Relaxed structures: Fd-3m LaPt2(111) on P63/mmc Mg(0001)

1 cell of LaPt2(111) on 3 of Mg(0001), with [1-10] along [1-100]; the film is strained by −1.4% and −1.4% in the plane and +1.4% along its normal. The learned potential PET-MAD placed the film on the substrate, for up to three pairs of terminations. DFT then relaxed up to 6 Å on each side of the interface, with the rest of the substrate held and the rest of the film rigid, and the same atoms of each slab alone.

The interface (6 La, 15 Mg and 12 Pt atoms), relaxed in r2SCAN+rVV10:
33
Lattice="0 5.4417 0 -4.7126 -2.7208 0 0 0 40.32" pbc="T T F"
Mg -3.142 -1.814 7.447
Mg -1.571 0.907 7.447
Mg 0 3.628 7.447
Mg -4.711 -0.908 10.063
Mg -3.14 1.813 10.063
Mg -1.57 4.534 10.063
Mg -3.142 -1.814 12.66
Mg -1.571 0.907 12.66
Mg 0 3.628 12.66
Mg -1.579 -0.907 15.24
Mg -3.15 1.818 15.171
Mg -0.004 1.818 15.285
Mg -1.662 0.889 17.834
Mg -4.671 0.992 17.839
Mg -3.072 3.546 17.844
Pt -3.136 1.808 19.93
La -4.711 -0.921 20.595
Pt -2.359 0.441 22.255
Pt -4.709 1.809 22.254
Pt -2.347 3.164 22.258
La -4.711 -0.918 23.933
Pt -1.567 4.527 24.512
La -3.135 1.812 25.063
Pt -3.138 -0.911 26.776
Pt -0.781 0.45 26.773
Pt -0.78 3.172 26.775
La -3.14 1.814 28.465
Pt -4.711 -0.911 29.045
La -1.57 4.534 29.576
Pt -3.907 0.456 31.344
Pt -1.57 1.812 31.348
Pt -3.913 3.159 31.34
La -1.567 4.536 32.874

The strained slab of Fd-3m LaPt2(111) alone (6 La and 12 Pt atoms), relaxed in r2SCAN+rVV10:
18
Lattice="0 5.4417 0 -4.7126 -2.7208 0 0 0 25.92" pbc="T T F"
Pt -3.13 1.812 6.564
La -4.699 -0.895 6.857
Pt -2.35 0.455 8.792
Pt -4.699 1.81 8.791
Pt -2.351 3.167 8.793
La -4.705 -0.912 10.373
Pt -1.559 4.535 11.018
La -3.126 1.819 11.589
Pt -3.133 -0.913 13.284
Pt -0.776 0.448 13.281
Pt -0.775 3.17 13.283
La -3.136 1.812 14.973
Pt -4.706 -0.912 15.552
La -1.566 4.532 16.084
Pt -3.908 3.158 17.847
Pt -3.902 0.454 17.852
Pt -1.565 1.81 17.855
La -1.562 4.534 19.382

The interface (6 La, 15 Mg and 12 Pt atoms), relaxed in r2SCAN+rVV10:
33
Lattice="0 5.4417 0 -4.7126 -2.7208 0 0 0 38.4" pbc="T T F"
Mg -3.142 -1.814 7.203
Mg -1.571 0.907 7.203
Mg 0 3.628 7.203
Mg -4.711 -0.908 9.819
Mg -3.14 1.813 9.819
Mg -1.57 4.534 9.819
Mg -3.142 -1.814 12.417
Mg -1.571 0.907 12.417
Mg 0 3.628 12.417
Mg -0.001 1.809 14.864
Mg -1.569 4.533 14.867
Mg -3.137 1.812 15.649
Mg -3.143 -0.922 17.493
Mg -0.784 0.465 17.483
Mg -0.761 3.172 17.493
La -3.133 1.813 19.585
Pt -4.706 -0.911 19.796
La -1.561 4.54 20.672
Pt -3.931 0.443 22.238
Pt -1.558 1.808 22.247
Pt -3.92 -2.261 22.25
La -1.571 4.522 23.997
Pt -3.141 1.801 24.522
La -4.709 -0.912 25.087
Pt -2.349 0.449 26.784
Pt -4.707 1.808 26.785
Pt -2.35 3.169 26.782
La -4.709 -0.912 28.507
Pt -1.567 4.526 29.004
La -3.141 1.809 30.094
Pt -3.159 -0.912 31.221
Pt -0.769 0.47 31.22
Pt -0.769 3.15 31.223

The strained slab of Fd-3m LaPt2(111) alone (6 La and 12 Pt atoms), relaxed in r2SCAN+rVV10:
18
Lattice="0 5.4417 0 -4.7126 -2.7208 0 0 0 25.6" pbc="T T F"
La -3.14 1.799 6.916
Pt -0.005 1.794 7.485
La -1.567 4.523 8.148
Pt -3.916 0.456 9.751
Pt -1.567 1.811 9.777
Pt -3.915 3.168 9.773
La -1.569 4.521 11.509
Pt -3.139 1.805 12.058
La -4.708 -0.912 12.621
Pt -2.348 0.449 14.318
Pt -4.706 1.808 14.319
Pt -2.349 3.169 14.316
La -4.707 -0.912 16.041
Pt -1.566 4.526 16.539
La -3.14 1.809 17.628
Pt -3.158 -0.912 18.756
Pt -0.767 0.47 18.755
Pt -0.767 3.15 18.758

The interface (6 La, 15 Mg and 12 Pt atoms), relaxed in r2SCAN+rVV10:
33
Lattice="0 5.4417 0 -4.7126 -2.7208 0 0 0 40.32" pbc="T T F"
Mg -3.142 -1.814 7.337
Mg -1.571 0.907 7.337
Mg 0 3.628 7.337
Mg -4.711 -0.908 9.954
Mg -3.14 1.813 9.954
Mg -1.57 4.534 9.954
Mg -3.142 -1.814 12.551
Mg -1.571 0.907 12.551
Mg 0 3.628 12.551
Mg -1.578 4.477 15.085
Mg -4.669 -0.871 15.152
Mg -3.201 1.849 15.162
Mg -1.577 0.797 17.438
Mg -3.119 3.624 19.03
Mg -4.691 0.904 19.218
La -1.553 0.894 20.492
Pt -3.91 -0.472 21.757
Pt -3.908 2.258 21.753
Pt -1.559 3.613 21.759
La -1.564 0.88 23.643
Pt -3.133 3.606 24.058
La -4.698 0.894 24.592
Pt -4.699 -1.829 26.345
Pt -2.342 -0.468 26.342
Pt -2.341 2.254 26.344
La -4.702 0.895 28.026
Pt -1.559 0.89 28.6
La -3.133 3.614 29.245
Pt -3.13 0.883 30.847
Pt -0.782 2.263 30.854
Pt -0.764 4.981 30.852
La -3.131 3.63 32.813
Pt -4.686 0.91 33.086

The strained slab of Fd-3m LaPt2(111) alone (6 La and 12 Pt atoms), relaxed in r2SCAN+rVV10:
18
Lattice="0 5.4417 0 -4.7126 -2.7208 0 0 0 25.92" pbc="T T F"
La -1.581 0.893 6.561
Pt -3.802 -0.395 8.09
Pt -4.053 2.309 8.094
Pt -1.551 3.463 8.086
La -1.559 0.883 9.848
Pt -3.126 3.606 10.364
La -4.692 0.892 10.936
Pt -4.703 -1.839 12.646
Pt -2.346 -0.478 12.644
Pt -2.345 2.244 12.646
La -4.706 0.884 14.328
Pt -1.563 0.88 14.901
La -3.137 3.604 15.546
Pt -3.134 0.873 17.148
Pt -0.785 2.252 17.155
Pt -0.768 4.971 17.154
La -3.134 3.62 19.114
Pt -4.69 0.9 19.387
